Relaxed structures from a DFT study of the aqueous cleavage of the Si-O bond of Si(OSiH3)2(OH)-OSiH3 (a cluster model of SiO2) by H2F3⁻; 3 further explicit waters

They can include metastable forms and fragments. Learned potentials proposed many of the starting structures.

The reactants' complex (3 F, 18 H, 7 O and 4 Si atoms, charge -1, singlet), relaxed in B3LYP-D4 in a continuum of water:
32
pbc="F F F"
O 2.134 0.541 -1.394
Si 1.582 0.249 0.091
O 2.824 -0.095 1.075
Si 4.215 -0.932 1.355
O 0.502 -0.964 0.069
Si -0.356 -2.016 1.008
O 0.839 1.564 0.739
Si 1.11 2.616 1.998
F 0.626 0.296 -3.399
F -3.596 0.71 0.933
F -4.167 -1.29 -0.009
O -1.718 1.894 -0.507
O -2.733 -1.774 -2.161
O -1.63 0.528 -2.705
H 1.533 0.444 -2.2
H 4.709 -0.55 2.696
H 3.941 -2.388 1.312
H 5.225 -0.586 0.326
H 0.571 -2.75 1.903
H -1.044 -2.966 0.107
H -1.346 -1.274 1.822
H 2.41 3.3 1.809
H 0.004 3.597 1.978
H 1.116 1.873 3.279
H -3.883 -0.288 0.47
H -2.025 -0.382 -2.497
H -2.394 1.463 0.074
H -0.865 1.8 -0.039
H -3.268 -1.637 -1.336
H -2.082 -2.455 -1.933
H -0.582 0.409 -3.026
H -1.65 1.065 -1.838

The products' complex (3 F, 18 H, 7 O and 4 Si atoms, charge -1, singlet), relaxed in B3LYP-D4 in a continuum of water:
32
pbc="F F F"
O -0.231 -0.805 1.696
Si -1.607 -1.024 0.879
O -2.253 0.344 0.351
Si -2.557 1.922 0.01
O -1.479 -2.081 -0.327
Si -1.01 -3.533 -0.952
O 0.671 0.051 -1.603
Si -0.337 -0.037 -2.902
F 2.96 1.657 3.069
F -2.655 -1.629 1.943
F 3.56 0.838 1.003
O 1.502 2.146 -0.24
O 1.989 -1.257 0.418
O 0.316 1.911 2.287
H 0.659 -1 1.246
H -3.728 1.981 -0.894
H -2.86 2.641 1.269
H -1.383 2.534 -0.649
H 0.418 -3.467 -1.335
H -1.209 -4.593 0.065
H -1.845 -3.808 -2.141
H -0.374 -1.458 -3.316
H -1.713 0.415 -2.58
H 0.168 0.79 -4.029
H 3.263 1.271 2.118
H 2.344 1.749 0.078
H 0.084 0.964 2.184
H 0.96 2.171 0.583
H 1.616 -0.961 -0.443
H 2.62 -0.537 0.662
H 1.206 1.889 2.698
H 0.906 0.915 -1.148

An intermediate (3 F, 18 H, 7 O and 4 Si atoms, charge -1, singlet), relaxed in B3LYP-D4 in a continuum of water:
32
pbc="F F F"
O 0.824 -1.266 0.508
Si -0.652 -0.763 -0.105
O -1.456 -1.664 -1.259
Si -2.54 -2.898 -1.226
O -1.34 0.634 0.496
Si -2.332 0.948 1.768
O 0.129 0.18 -1.402
Si 0.09 -0.103 -3.023
F 3.239 -0.835 -0.707
F -1.421 -1.687 1.157
F 3.688 1.419 -0.937
O 1.388 2.227 -0.567
O 1.347 -0.074 2.91
O 1.054 2.442 1.966
H 1.618 -1.029 -0.016
H -3.792 -2.508 -0.533
H -2.861 -3.224 -2.638
H -1.979 -4.108 -0.577
H -3.641 0.265 1.621
H -1.728 0.562 3.066
H -2.568 2.413 1.777
H 0.589 -1.455 -3.376
H -1.261 0.084 -3.607
H 0.997 0.9 -3.639
H 3.466 0.188 -0.821
H 2.373 1.954 -0.717
H 1.742 2.996 2.364
H 1.25 2.319 0.449
H 0.618 -0.289 3.512
H 1.155 -0.584 2.084
H 1.171 1.538 2.368
H 0.832 1.42 -0.898

An intermediate (3 F, 18 H, 7 O and 4 Si atoms, charge -1, singlet), relaxed in B3LYP-D4 in a continuum of water:
32
pbc="F F F"
O 0.807 -1.24 0.564
Si -0.69 -0.794 0.021
O -1.414 -1.624 -1.214
Si -2.435 -2.906 -1.378
O -1.347 0.617 0.574
Si -2.318 1.049 1.831
O 0.107 0.234 -1.368
Si 0.043 -0.119 -3.01
F 3.074 -0.902 -0.733
F -1.454 -1.729 1.224
F 3.75 1.256 -1.049
O 1.348 2.242 -0.624
O 1.391 -0.07 2.983
O 1.053 2.483 2.052
H 1.607 -1.04 0.017
H -3.745 -2.623 -0.745
H -2.627 -3.115 -2.832
H -1.851 -4.13 -0.779
H -3.654 0.416 1.706
H -1.722 0.672 3.135
H -2.476 2.521 1.775
H 0.566 -1.474 -3.274
H -1.328 0.038 -3.538
H 0.929 0.889 -3.639
H 3.423 0.163 -0.896
H 2.293 1.981 -0.767
H 1.743 3.035 2.45
H 1.245 2.346 0.361
H 0.679 -0.302 3.598
H 1.187 -0.573 2.158
H 1.185 1.581 2.443
H 0.629 1.116 -1.043
